Relaxed point defects in Bi2InNbO7 (Imma)

Each is one defect in a periodic cell, named by the atoms that it adds and removes. Nearby atoms may have rearranged, and its site needn't be the most stable one. Unless it was free, the lattice is the bulk crystal's, which may come from another functional.

O in place of one Nb atom (Bi16In8Nb7O57, charge -3), loosely relaxed in r2SCAN:
88
Lattice="7.4786 7.5782 0 7.4786 -7.5782 0 0 0 -10.6818" pbc="T T T"
Nb 11.124 3.767 -10.562
Bi 7.389 -3.764 -10.456
Bi 0.141 -0.097 -10.523
Nb 3.768 3.779 -10.521
O 3.753 1.915 -10.142
O 11.107 1.914 -9.986
O 9.606 -3.422 -9.559
O 5.27 -3.481 -9.472
O 7.396 1.516 -9.505
O 9.691 -0.229 -9.417
O 2.128 -0.144 -9.411
O 12.649 -0.122 -9.369
O 9.845 4.326 -9.316
O 7.417 -5.926 -9.206
O 5.053 4.205 -9.212
O 7.404 -1.936 -9.075
O 4.87 -0.232 -9.12
O 7.44 5.942 -8.877
In 9.259 -1.877 -8.056
Bi 9.312 1.559 -8.141
In 5.568 -1.914 -8.004
Bi 5.617 1.532 -8.009
In 1.837 -1.713 -7.918
In 13.054 -1.73 -7.94
Bi 13.064 1.74 -7.891
Bi 1.783 1.689 -7.832
O 11.11 -1.929 -7.054
O 3.729 -1.995 -6.984
O 6.113 -0.194 -6.783
O 8.889 -0.116 -6.844
O 3.827 1.888 -6.753
O 9.016 -3.526 -6.681
O 13.011 -0.004 -6.718
O 11.01 1.838 -6.741
O 5.955 -3.433 -6.587
O 1.838 -0.039 -6.625
O 8.879 4.343 -6.49
O 5.985 4.464 -6.365
O 7.433 -5.617 -6.315
O 7.325 2.012 -6.018
Bi 11.147 -3.633 -5.62
Nb 7.448 -3.921 -5.486
Bi 10.973 3.926 -5.541
Nb 7.496 -0.036 -5.25
Bi 11.305 0.079 -5.297
Nb 7.424 3.764 -5.317
Bi 3.62 0.1 -5.217
O 7.674 -1.883 -4.92
O 7.056 7.079 -4.781
O 8.946 0.544 -4.17
O 7.41 5.811 -4.175
O 8.972 -4.072 -4.064
O 3.749 -2.076 -3.975
O 11.237 -2.087 -3.979
O 13.425 -0.006 -4.03
O 6.131 0.288 -3.976
O 9.006 3.659 -4.012
O 6.212 -3.951 -3.915
O 1.913 0.083 -3.887
O 11.406 1.818 -3.761
O 3.814 1.928 -3.755
O 6.201 3.613 -3.754
Bi 9.366 -2.346 -2.773
In 5.776 -5.69 -2.721
Bi 1.853 -1.756 -2.749
In 1.931 1.842 -2.701
In 5.587 1.885 -2.659
In 9.519 1.99 -2.746
Bi 5.538 -2.271 -2.573
Bi 5.589 5.429 -2.556
O 7.573 -5.65 -1.698
O 7.539 1.905 -1.689
O 10.08 -4.002 -1.57
O 5.046 -4.069 -1.449
O 7.493 -2.284 -1.397
O 12.603 0.36 -1.419
O 2.243 0.227 -1.263
O 9.74 0.37 -1.332
O 7.47 5.49 -1.299
O 5.255 0.338 -1.229
O 5.397 3.521 -1.171
O 9.656 3.471 -1.214
O 3.834 -1.89 -0.679
O 11.285 -1.867 -0.607
Bi 7.737 0.007 -0.337
Bi 7.521 3.595 -0.194
Nb 3.763 -0.037 -0.085
Nb 11.315 -0.007 -0.121

O in place of one Nb atom (Bi16In8Nb7O57, charge -2, atomic moments summing to 0.9 μB), loosely relaxed in r2SCAN:
88
Lattice="7.4786 7.5782 0 7.4786 -7.5782 0 0 0 -10.6818" pbc="T T T"
Nb 11.131 3.778 -10.564
Bi 0.131 -0.104 -10.519
Nb 3.743 3.779 -10.513
Bi 7.361 -3.75 -10.429
O 3.736 1.914 -10.147
O 11.097 1.919 -10.025
O 9.589 -3.408 -9.563
O 7.398 1.515 -9.487
O 5.247 -3.479 -9.447
O 9.674 -0.234 -9.441
O 2.114 -0.138 -9.428
O 12.604 -0.117 -9.34
O 9.828 4.332 -9.339
O 7.392 -5.96 -9.186
O 5.006 4.203 -9.183
O 7.386 -1.931 -9.072
O 4.855 -0.241 -9.115
O 7.425 5.94 -8.891
Bi 9.308 1.561 -8.168
In 9.251 -1.873 -8.056
In 5.554 -1.912 -7.981
Bi 5.602 1.534 -8.011
In 1.825 -1.718 -7.927
In 13.039 -1.738 -7.938
Bi 13.087 1.712 -7.855
Bi 1.775 1.693 -7.844
O 3.711 -1.992 -6.965
O 11.09 -1.86 -6.996
O 8.862 -0.113 -6.876
O 6.093 -0.194 -6.765
O 9.023 -3.53 -6.69
O 13.092 -0.041 -6.672
O 11.002 1.759 -6.72
O 3.811 1.862 -6.74
O 5.97 -3.439 -6.587
O 1.822 -0.042 -6.636
O 8.87 4.321 -6.512
O 5.985 4.448 -6.375
O 7.443 -5.621 -6.3
O 7.318 1.995 -6.056
Bi 11.123 -3.639 -5.595
Nb 7.453 -3.916 -5.484
Bi 10.944 3.916 -5.521
Nb 7.501 -0.041 -5.268
Bi 11.262 0.068 -5.31
Nb 7.418 3.726 -5.345
Bi 3.598 0.09 -5.241
O 7.683 -1.879 -4.926
O 7.084 7.107 -4.754
O 9.023 0.541 -4.245
O 7.391 5.843 -4.24
O 9.001 -4.062 -4.079
O 3.74 -2.103 -3.958
O 11.231 -2.101 -3.961
O 13.539 0.03 -4.031
O 9.002 3.654 -4.035
O 6.24 -3.927 -3.897
O 1.862 0.09 -3.911
O 6.201 0.313 -3.948
O 11.431 1.833 -3.753
O 3.822 1.918 -3.76
O 6.221 3.631 -3.755
Bi 9.368 -2.338 -2.767
In 9.519 1.98 -2.763
In 5.757 -5.627 -2.67
Bi 1.897 -1.74 -2.71
In 1.939 1.85 -2.708
In 5.598 1.891 -2.658
Bi 5.558 -2.234 -2.582
Bi 5.554 5.379 -2.487
O 7.578 -5.659 -1.705
O 7.553 1.907 -1.689
O 10.088 -3.997 -1.575
O 5.078 -4.022 -1.422
O 7.488 -2.287 -1.373
O 9.74 0.354 -1.353
O 12.607 0.36 -1.429
O 2.258 0.201 -1.299
O 7.481 5.475 -1.331
O 5.256 0.349 -1.223
O 5.401 3.522 -1.166
O 9.669 3.486 -1.243
O 3.823 -1.884 -0.706
O 11.306 -1.87 -0.618
Bi 7.743 0.005 -0.331
Bi 7.575 3.589 -0.199
Nb 3.769 -0.034 -0.082
Nb 11.313 0.002 -0.131

O in place of one Bi atom (Bi15In8Nb8O57, charge +1), loosely relaxed in r2SCAN:
88
Lattice="7.4786 7.5782 0 7.4786 -7.5782 0 0 0 -10.6818" pbc="T T T"
Nb 3.755 0.036 -10.651
Nb 3.959 3.829 -10.673
Nb 11.092 3.865 -10.652
O 3.613 1.91 -10.073
O 11.33 1.912 -9.935
O 14.324 -0.467 -9.586
O 7.419 -5.234 -9.452
O 5.385 -0.234 -9.456
O 9.533 4.267 -9.537
O 9.72 -3.605 -9.446
O 7.598 1.767 -9.441
O 4.917 -3.508 -9.19
O 7.477 -2.135 -9.227
O 2.551 -0.331 -9.219
O 12.925 -0.261 -9.191
O 5.137 3.951 -9.175
O 10.088 -0.322 -9.144
O 7.243 5.88 -8.913
Bi 5.53 -5.405 -8.209
Bi 1.992 1.859 -8.237
In 5.62 -1.839 -8.056
In 9.307 -2.044 -8.009
In 1.844 -1.859 -7.985
Bi 9.321 1.497 -7.964
Bi 5.772 2.018 -7.874
In 12.857 -1.977 -7.805
O 8.558 -0.335 -6.989
O 8.744 -3.848 -6.881
O 3.728 -1.864 -6.937
O 3.756 1.932 -6.875
O 11.038 -1.979 -6.827
O 5.942 -3.556 -6.722
O 5.831 -0.203 -6.674
O 1.35 -0.129 -6.701
O 11.286 1.774 -6.738
O 8.882 4.112 -6.733
O 6.002 3.942 -6.638
O 13.38 -0.441 -6.392
O 7.544 1.868 -6.132
O 7.224 -5.719 -5.511
Nb 7.451 -3.823 -5.462
Bi 3.922 -0.124 -5.508
Nb 7.461 0.028 -5.33
Bi 11.176 3.739 -5.332
Nb 7.611 3.798 -5.282
Nb 7.5 7.513 -5.337
Bi 11.48 0.002 -5.193
Bi 3.98 3.686 -5.152
O 7.62 -1.903 -4.915
O 7.652 5.656 -4.655
O 8.972 -3.941 -4.065
O 3.733 -1.937 -4.06
O 5.932 0.205 -4.139
O 8.91 0.28 -4.1
O 9.03 3.339 -4.107
O 6.037 3.414 -4.111
O 5.913 -3.852 -4.003
O 11.241 -1.987 -3.79
O 13.394 0.109 -3.841
O 1.225 0.309 -3.777
O 11.306 1.866 -3.734
O 3.725 1.961 -3.684
Bi 9.224 -2.03 -2.981
In 5.696 -5.612 -2.66
In 9.366 -5.544 -2.658
In 5.616 1.816 -2.732
In 9.424 1.804 -2.702
Bi 5.425 -2.171 -2.609
Bi 1.853 -1.439 -2.584
Bi 13.109 -1.556 -2.328
O 7.525 -5.162 -1.679
O 7.499 1.832 -1.708
O 4.936 -4 -1.441
O 2.481 0.369 -1.433
O 7.59 5.596 -1.438
O 9.77 -3.743 -1.347
O 7.387 -2.194 -1.339
O 9.818 0.185 -1.293
O 5.324 0.26 -1.283
O 12.697 0.37 -1.279
O 5.174 3.383 -1.326
O 9.653 3.28 -1.2
O 3.709 -1.874 -0.697
O 11.56 -1.843 -0.391
Bi 7.691 3.667 -0.221
Bi 7.926 -3.743 -0.069
Bi 7.236 0.025 -0.129
Nb 11.197 0.085 -0.036

O in place of one Bi atom (Bi15In8Nb8O57, charge -1, atomic moments summing to 1.7 μB), loosely relaxed in r2SCAN:
88
Lattice="7.4786 7.5782 0 7.4786 -7.5782 0 0 0 -10.6818" pbc="T T T"
Nb 11.212 3.776 -10.68
Nb 11.168 -0.043 -10.65
O 3.705 1.879 -10.391
O 11.336 1.886 -10.359
Bi 7.516 4.002 -10.364
Bi 7.774 -3.534 -10.311
O 2.282 -0.625 -9.608
O 9.786 -3.166 -9.543
O 9.628 4.008 -9.484
O 5.134 4.127 -9.477
O 4.985 -3.224 -9.439
O 12.411 -0.525 -9.373
O 9.621 -0.096 -9.398
O 5.008 -0.266 -9.313
O 7.38 1.973 -9.134
O 7.509 -1.949 -8.845
O 7.474 5.53 -8.844
O 8.457 -5.692 -8.65
O 2.092 1.817 -8.124
Bi 5.349 1.814 -8.071
In 1.959 -1.908 -7.986
In 5.634 -1.811 -7.918
In 9.449 -1.835 -7.941
Bi 9.221 1.774 -7.854
In 5.587 5.594 -7.931
Bi 5.782 -5.744 -7.779
O 6.038 -3.666 -6.864
O 11.282 -2.005 -6.854
O 3.815 -1.914 -6.885
O 13.563 -0.182 -6.876
O 6.194 0.076 -6.949
O 6.117 3.746 -6.876
O 11.411 1.868 -6.842
O 9.129 -0.182 -6.675
O 9.142 3.999 -6.652
O 9.057 -3.51 -6.579
O 1.531 -0.368 -6.572
O 3.859 1.885 -6.383
O 7.184 -5.697 -6.005
O 7.858 1.879 -5.974
Bi 11.067 3.902 -5.493
Nb 7.475 -3.809 -5.428
Bi 10.945 -3.777 -5.353
Nb 7.396 3.735 -5.397
Nb 7.491 7.525 -5.433
Nb 7.396 0.031 -5.343
O 7.234 -1.876 -5.246
Bi 11.043 0.039 -5.22
Bi 3.462 0.18 -5.125
O 7.284 5.64 -5.01
O 8.945 -4.024 -4.077
O 8.953 0.139 -4.061
O 6.004 0.338 -4.13
O 1.395 0.464 -4.135
O 6.154 3.311 -4.087
O 13.493 0.154 -4.011
O 8.986 3.642 -4.029
O 6.177 -3.991 -3.933
O 3.727 -2.076 -3.832
O 11.175 -1.762 -3.81
O 11.151 1.802 -3.741
O 3.65 1.83 -3.569
In 5.557 1.861 -2.659
In 9.292 1.884 -2.73
In 13.053 1.867 -2.74
In 9.225 -5.608 -2.628
Bi 5.533 -2.182 -2.568
Bi 13.026 -1.616 -2.609
Bi 9.385 5.387 -2.588
Bi 9.394 -1.886 -2.452
O 7.379 -5.88 -1.654
O 7.441 1.796 -1.705
O 5.069 -4.028 -1.504
O 12.485 0.2 -1.493
O 5.063 3.605 -1.529
O 5.265 0.151 -1.367
O 9.633 3.587 -1.407
O 9.543 -3.956 -1.293
O 9.507 0.161 -1.331
O 2.147 0.286 -1.316
O 7.461 5.9 -1.092
O 7.471 -1.978 -1.029
O 3.711 -1.927 -0.992
O 11.124 -1.866 -0.942
Bi 7.517 0.211 -0.153
Nb 3.776 -0.072 -0.084
Bi 0.345 0.142 -0.098
Nb 3.793 3.754 -0.125

O in place of one Bi atom (Bi15In8Nb8O57, charge -3), loosely relaxed in r2SCAN:
88
Lattice="7.4786 7.5782 0 7.4786 -7.5782 0 0 0 -10.6818" pbc="T T T"
Bi 7.565 4.003 -10.43
Bi 7.813 -3.62 -10.307
O 3.877 1.88 -10.253
O 11.437 1.92 -10.282
O 8.827 -5.722 -9.612
O 9.827 -3.099 -9.581
O 4.944 -3.152 -9.456
O 2.578 -0.735 -9.462
O 9.621 3.958 -9.468
O 5.168 4.197 -9.418
O 5.224 -0.185 -9.347
O 9.777 -0.106 -9.299
O 12.528 -0.261 -9.235
O 7.304 1.9 -9.237
O 7.499 -5.609 -8.954
O 7.514 5.576 -8.902
O 7.508 -2.001 -8.83
Bi 5.338 1.677 -8.139
Bi 12.984 1.546 -8.033
In 5.62 5.693 -7.961
In 5.621 -1.821 -7.947
In 9.421 -1.824 -7.949
In 9.403 5.598 -7.943
Bi 9.129 1.716 -7.826
O 3.804 -1.963 -6.893
O 11.265 -1.982 -6.921
O 6.038 -3.621 -6.769
O 13.604 -0.144 -6.766
O 6.06 -0.028 -6.825
O 11.188 1.724 -6.791
O 8.989 -0.204 -6.664
O 6.132 4.077 -6.696
O 3.615 1.857 -6.588
O 9.127 3.982 -6.587
O 9.029 -3.451 -6.549
O 1.494 -0.463 -6.525
O 7.667 1.901 -6.006
O 7.45 -5.712 -5.621
Nb 7.417 -3.823 -5.478
Bi 10.969 -3.761 -5.493
Bi 11.102 3.874 -5.494
Nb 7.372 0.01 -5.271
Nb 7.403 3.764 -5.333
Nb 7.531 7.508 -5.313
Bi 3.486 0.174 -5.236
Bi 11.027 0.049 -5.118
O 7.304 -1.864 -4.95
O 7.457 5.644 -4.631
O 8.958 0.261 -4.068
O 9.006 -3.854 -3.976
O 13.448 0.124 -3.986
O 1.51 0.313 -4.022
O 6.008 0.356 -4.044
O 6.213 3.318 -3.987
O 9.072 3.599 -4.011
O 6.167 -4.004 -3.911
O 3.752 -2.087 -3.94
O 11.223 -1.884 -3.836
O 3.698 1.835 -3.651
O 11.191 1.76 -3.678
In 9.302 -5.593 -2.703
In 13.081 1.849 -2.715
In 9.304 1.918 -2.681
Bi 9.362 5.413 -2.674
Bi 5.577 -2.203 -2.622
Bi 9.39 -2.126 -2.55
Bi 13.074 -1.691 -2.554
In 5.537 1.875 -2.611
O 7.456 -5.799 -1.714
O 7.446 1.789 -1.683
O 5.04 -4.045 -1.523
O 5.113 3.61 -1.458
O 9.714 -3.967 -1.361
O 12.706 0.2 -1.351
O 9.618 3.621 -1.371
O 5.362 0.174 -1.271
O 9.698 0.348 -1.264
O 2.249 0.403 -1.258
O 7.479 -1.984 -1.199
O 7.561 5.803 -1.211
O 3.74 -1.901 -1.03
O 11.251 -1.836 -0.846
Bi 7.372 0.163 -0.2
Bi 7.714 -7.299 -0.138
Nb 3.724 -0.112 -0.09
Nb 11.13 -0.041 -0.034
Nb 3.843 3.737 -0.022
Nb 11.208 3.778 -0.014

O in place of one Bi atom (Bi15In8Nb8O57, charge -5), loosely relaxed in r2SCAN:
88
Lattice="7.4786 7.5782 0 7.4786 -7.5782 0 0 0 -10.6818" pbc="T T T"
Bi 0.308 -0.092 -10.593
Bi 7.718 -0.133 -10.504
O 3.929 1.906 -10.156
O 11.153 1.876 -9.91
O 7.497 -5.773 -9.483
O 2.226 -0.358 -9.515
O 5.421 -3.622 -9.39
O 9.918 -3.338 -9.366
O 12.524 -0.455 -9.369
O 5.13 -0.348 -9.369
O 9.652 -0.218 -9.379
O 7.578 1.955 -9.426
O 5.282 3.986 -9.402
O 9.998 4.049 -9.238
O 7.522 -1.753 -8.957
O 7.494 5.755 -9.011
Bi 9.534 2.096 -8.253
Bi 5.397 2.07 -8.182
Bi 5.805 -5.613 -8.022
In 1.87 -1.867 -8.047
In 5.648 -1.933 -8.024
In 9.39 -1.865 -7.977
In 5.669 5.626 -7.976
O 3.756 -1.757 -7.081
O 11.276 -1.962 -6.973
O 3.675 1.985 -6.882
O 6.083 3.784 -6.816
O 5.971 -3.558 -6.658
O 6.123 -0.19 -6.725
O 13.524 -0.209 -6.729
O 11.286 1.961 -6.75
O 8.883 4.022 -6.748
O 9.043 -0.265 -6.575
O 7.353 -5.641 -6.48
O 8.896 -3.373 -6.525
O 1.461 -0.37 -6.545
Bi 3.479 -0.026 -5.627
Bi 10.961 -3.811 -5.477
Nb 7.447 -7.385 -5.383
Nb 7.49 -0.086 -5.421
Bi 11.19 0.017 -5.37
O 7.632 1.873 -5.437
Nb 7.527 3.819 -5.383
Nb 7.53 -3.976 -5.274
Bi 3.927 -3.814 -5.307
O 7.133 5.705 -4.916
O 7.245 -1.924 -4.704
O 7.783 -5.724 -4.251
O 3.909 -1.765 -4.174
O 5.83 -4.007 -4.097
O 11.274 -1.879 -4.088
O 13.322 0.184 -4.091
O 5.936 3.618 -4.053
O 1.505 -0.25 -3.959
O 9.033 -3.679 -3.946
O 9.117 0.028 -3.948
O 6.19 0.259 -3.88
O 8.95 3.807 -3.949
O 3.631 1.887 -3.814
O 11.172 1.943 -3.826
Bi 5.753 5.605 -3.027
Bi 5.739 -1.61 -2.852
In 5.691 -5.688 -2.794
In 1.831 1.785 -2.756
In 9.312 1.865 -2.769
In 5.507 1.954 -2.785
Bi 2.087 -1.896 -2.646
Bi 9.478 -1.775 -2.625
O 7.44 2.08 -1.817
O 7.494 -5.708 -1.606
O 7.618 5.588 -1.625
O 5.006 0.242 -1.538
O 7.55 -1.842 -1.449
O 12.477 0.465 -1.405
O 10.012 3.327 -1.361
O 5.287 3.6 -1.356
O 9.842 -4.251 -1.337
O 2.205 0.208 -1.317
O 9.616 0.277 -1.257
O 5.383 -4.18 -1.245
O 11.188 -1.875 -0.733
O 3.816 -1.944 -0.562
Bi 7.236 3.672 -0.273
Bi 7.38 -4.041 -0.152
Nb 3.839 -3.791 -0.062
Nb 11.114 -3.729 -0.037
Nb 3.807 0.048 0.001
Nb 11.292 0.024 -0.037

O in place of one Bi atom (Bi15In8Nb8O57, charge +2, atomic moments summing to 0.9 μB), loosely relaxed in r2SCAN:
88
Lattice="7.4786 7.5782 0 7.4786 -7.5782 0 0 0 -10.6818" pbc="T T T"
Nb 3.963 3.841 -10.676
Nb 11.095 3.875 -10.668
Nb 3.792 0.04 -10.631
O 3.612 1.915 -10.085
O 11.347 1.916 -9.962
O 14.294 -0.55 -9.693
O 9.541 4.258 -9.554
O 5.396 -0.278 -9.486
O 7.62 1.789 -9.474
O 7.43 -5.241 -9.395
O 9.725 -3.616 -9.42
O 4.928 -3.497 -9.217
O 7.491 -2.144 -9.213
O 2.533 -0.312 -9.249
O 10.077 -0.298 -9.166
O 12.945 -0.276 -9.231
O 5.122 3.965 -9.162
O 7.245 5.895 -8.94
Bi 5.519 -5.382 -8.213
Bi 2.008 1.877 -8.243
In 9.31 -2.024 -7.999
In 5.624 -1.85 -8.041
In 1.861 -1.847 -8.019
Bi 9.315 1.493 -7.969
In 12.861 -1.974 -7.803
Bi 5.783 2.046 -7.834
O 3.727 -1.823 -6.985
O 8.546 -0.317 -7.003
O 8.823 -3.848 -6.85
O 6.002 -3.588 -6.772
O 11.041 -1.864 -6.817
O 3.791 1.847 -6.837
O 8.703 4.195 -6.795
O 5.831 -0.207 -6.679
O 1.368 -0.147 -6.682
O 11.266 1.769 -6.664
O 5.936 3.942 -6.616
O 13.386 -0.429 -6.408
O 7.514 1.879 -6.149
Bi 3.896 -0.129 -5.593
O 7.235 -5.724 -5.494
Nb 7.477 -3.821 -5.479
Nb 7.448 0.028 -5.321
Nb 7.594 3.82 -5.297
Nb 7.501 7.507 -5.334
Bi 11.464 -0.057 -5.246
Bi 11.213 3.585 -5.174
Bi 3.976 3.665 -5.109
O 7.575 -1.905 -4.941
O 7.623 5.661 -4.602
O 9.051 3.297 -4.178
O 5.941 0.23 -4.137
O 8.921 0.272 -4.115
O 6.005 3.439 -4.102
O 5.868 -3.86 -4.03
O 8.931 -3.922 -4.022
O 3.579 -1.979 -3.907
O 13.379 0.109 -3.84
O 1.219 0.328 -3.767
O 11.278 -2.027 -3.729
O 11.307 1.891 -3.72
O 3.717 2.011 -3.654
Bi 9.225 -2.036 -2.925
In 5.609 1.817 -2.725
In 9.405 1.794 -2.704
In 5.717 -5.621 -2.649
In 9.362 -5.525 -2.641
Bi 5.437 -2.166 -2.6
Bi 1.896 -1.367 -2.578
Bi 13.124 -1.553 -2.372
O 7.501 1.831 -1.703
O 7.533 -5.18 -1.631
O 4.945 -3.988 -1.461
O 2.547 0.394 -1.467
O 7.672 5.563 -1.482
O 9.761 -3.707 -1.328
O 7.375 -2.204 -1.334
O 9.819 0.174 -1.32
O 5.353 0.254 -1.29
O 12.7 0.365 -1.292
O 5.2 3.374 -1.296
O 9.657 3.268 -1.208
O 3.688 -1.863 -0.732
O 11.562 -1.839 -0.407
Bi 7.701 3.624 -0.222
Bi 7.253 0.016 -0.144
Nb 11.203 0.093 -0.057
Bi 7.916 -3.742 -0.037

O in place of one Bi atom (Bi15In8Nb8O57, charge -2, atomic moments summing to 0.8 μB), loosely relaxed in r2SCAN:
88
Lattice="7.4786 7.5782 0 7.4786 -7.5782 0 0 0 -10.6818" pbc="T T T"
Nb 11.187 -0.046 -10.666
O 3.768 1.879 -10.415
O 11.36 1.883 -10.382
Bi 7.507 3.976 -10.375
Bi 7.799 -3.568 -10.33
O 9.804 -3.134 -9.571
O 2.277 -0.644 -9.613
O 4.991 -3.222 -9.452
O 9.636 3.988 -9.487
O 5.147 4.116 -9.474
O 12.414 -0.542 -9.381
O 9.635 -0.08 -9.404
O 4.991 -0.255 -9.296
O 7.356 1.964 -9.091
O 8.222 -5.665 -8.87
O 7.513 -1.928 -8.88
O 7.484 5.491 -8.835
Bi 5.288 1.796 -8.096
O 1.837 1.862 -8.095
In 1.967 -1.927 -7.995
In 9.446 -1.813 -7.965
In 5.649 -1.817 -7.931
In 5.594 5.588 -7.942
Bi 5.834 -5.731 -7.796
Bi 9.21 1.781 -7.837
O 6.081 -3.655 -6.881
O 3.824 -1.953 -6.916
O 11.281 -2.003 -6.89
O 13.594 -0.197 -6.885
O 6.159 0.068 -6.927
O 11.4 1.889 -6.782
O 6.077 3.77 -6.828
O 9.109 -0.178 -6.676
O 9.051 -3.42 -6.551
O 9.127 4.001 -6.635
O 1.53 -0.456 -6.526
O 3.817 1.894 -6.407
O 7.172 -5.702 -5.99
O 7.847 1.883 -5.964
Bi 11.067 3.896 -5.494
Nb 7.483 -3.817 -5.426
Bi 10.95 -3.749 -5.401
Nb 7.383 3.739 -5.386
Nb 7.49 7.513 -5.435
Nb 7.385 0.022 -5.349
O 7.206 -1.877 -5.201
Bi 11.052 0.078 -5.2
Bi 3.457 0.2 -5.127
O 7.267 5.639 -4.923
O 8.955 -4.035 -4.083
O 8.964 0.141 -4.063
O 6.032 0.347 -4.1
O 1.4 0.484 -4.142
O 6.184 3.289 -4.053
O 13.495 0.173 -4.009
O 8.998 3.632 -4.024
O 6.178 -3.993 -3.934
O 3.733 -2.038 -3.837
O 11.212 -1.773 -3.83
O 11.159 1.789 -3.714
O 3.665 1.806 -3.548
In 9.281 1.879 -2.725
In 13.075 1.873 -2.723
In 9.23 -5.607 -2.629
Bi 5.54 -2.161 -2.582
Bi 13.052 -1.63 -2.621
In 5.559 1.85 -2.626
Bi 9.379 5.374 -2.585
Bi 9.418 -1.88 -2.471
O 7.445 1.789 -1.674
O 7.396 -5.838 -1.619
O 5.074 -4.014 -1.513
O 12.523 0.197 -1.483
O 5.091 3.625 -1.525
O 5.28 0.116 -1.351
O 9.644 3.576 -1.41
O 9.572 -3.959 -1.302
O 9.524 0.153 -1.333
O 2.149 0.311 -1.294
O 7.51 -1.944 -1.074
O 7.502 5.846 -1.1
O 3.699 -1.925 -0.994
O 11.145 -1.863 -0.961
Nb 3.76 -0.076 -0.087
Bi 0.342 0.15 -0.056
Bi 7.528 0.175 -0.134
Nb 3.8 3.754 -0.129
Nb 11.22 3.771 -0.007

O in place of one In atom (Bi16In7Nb8O57, charge -1), loosely relaxed in r2SCAN:
88
Lattice="7.4786 7.5782 0 7.4786 -7.5782 0 0 0 -10.6818" pbc="T T T"
Nb 3.82 -3.776 -10.663
Nb 3.784 3.78 -10.653
Bi 0.236 -0.167 -10.511
Bi 7.52 -3.623 -10.295
O 3.612 1.904 -10.339
O 11.177 1.902 -10.242
O 9.645 -3.294 -9.596
O 9.591 -0.268 -9.501
O 9.819 4.346 -9.528
O 2.196 -0.148 -9.397
O 5.171 -3.549 -9.306
O 12.402 -0.409 -9.319
O 4.937 -0.31 -9.307
O 5.001 4.188 -9.337
O 7.44 1.797 -9.216
O 7.473 -5.803 -8.935
O 7.407 -1.881 -8.879
O 7.475 5.8 -8.914
Bi 2.008 1.728 -8.085
In 9.406 -1.843 -8.019
Bi 5.572 1.726 -7.982
Bi 12.98 1.805 -7.99
In 5.523 -1.91 -7.896
In 1.913 -1.815 -7.911
Bi 9.266 1.89 -7.873
In 5.633 5.701 -7.874
O 8.808 -3.639 -6.933
O 11.22 -1.826 -6.923
O 1.464 0.038 -6.857
O 8.88 3.941 -6.919
O 3.719 -1.947 -6.833
O 6.047 -0.082 -6.848
O 5.859 -3.848 -6.7
O 9.122 -0.129 -6.717
O 13.469 0.003 -6.692
O 5.822 3.789 -6.735
O 3.732 1.71 -6.498
O 11.121 1.901 -6.538
O 7.551 1.874 -6.341
O 7.541 -5.651 -5.582
Nb 7.476 3.747 -5.509
O 7.503 5.661 -5.493
Nb 7.63 -3.743 -5.438
Nb 7.489 0.036 -5.392
Bi 4.009 -3.835 -5.28
O 7.123 -1.821 -5.268
Nb 0.09 0.034 -5.333
Bi 11.069 -0.049 -5.349
Bi 3.905 3.718 -5.216
Bi 3.799 0.161 -4.972
O 8.995 -3.535 -4.171
O 1.717 -0.076 -4.203
O 8.732 3.299 -4.154
O 9.047 0.167 -4.13
O 6.315 0.621 -4.066
O 5.983 3.812 -4.071
O 6.048 -3.96 -3.998
O 11.209 -1.918 -3.837
O 13.844 0.076 -3.811
O 3.898 1.999 -3.806
O 11.315 1.871 -3.691
O 3.696 -2.118 -3.546
Bi 9.185 5.669 -2.782
In 5.768 -5.729 -2.74
In 9.416 1.892 -2.716
In 5.689 2.078 -2.661
Bi 9.373 -1.977 -2.582
Bi 5.602 -2.216 -2.488
Bi 12.976 -1.874 -2.499
O 9.015 -5.3 -2.057
O 7.537 2.046 -1.602
O 7.713 -5.626 -1.524
O 5.062 0.421 -1.48
O 5.246 -4.116 -1.422
O 9.446 -4.052 -1.42
O 12.615 0.286 -1.385
O 5.108 3.658 -1.414
O 9.716 3.688 -1.384
O 9.593 0.278 -1.332
O 2.132 -0.468 -1.223
O 7.503 -2.003 -1.087
O 7.363 5.575 -1.122
O 11.091 -1.903 -0.895
O 4.254 -1.945 -0.68
Nb 3.808 -0.063 -0.167
Nb 11.222 -0.013 -0.06
Bi 7.697 0.049 -0.019
Bi 7.812 3.742 -0.031
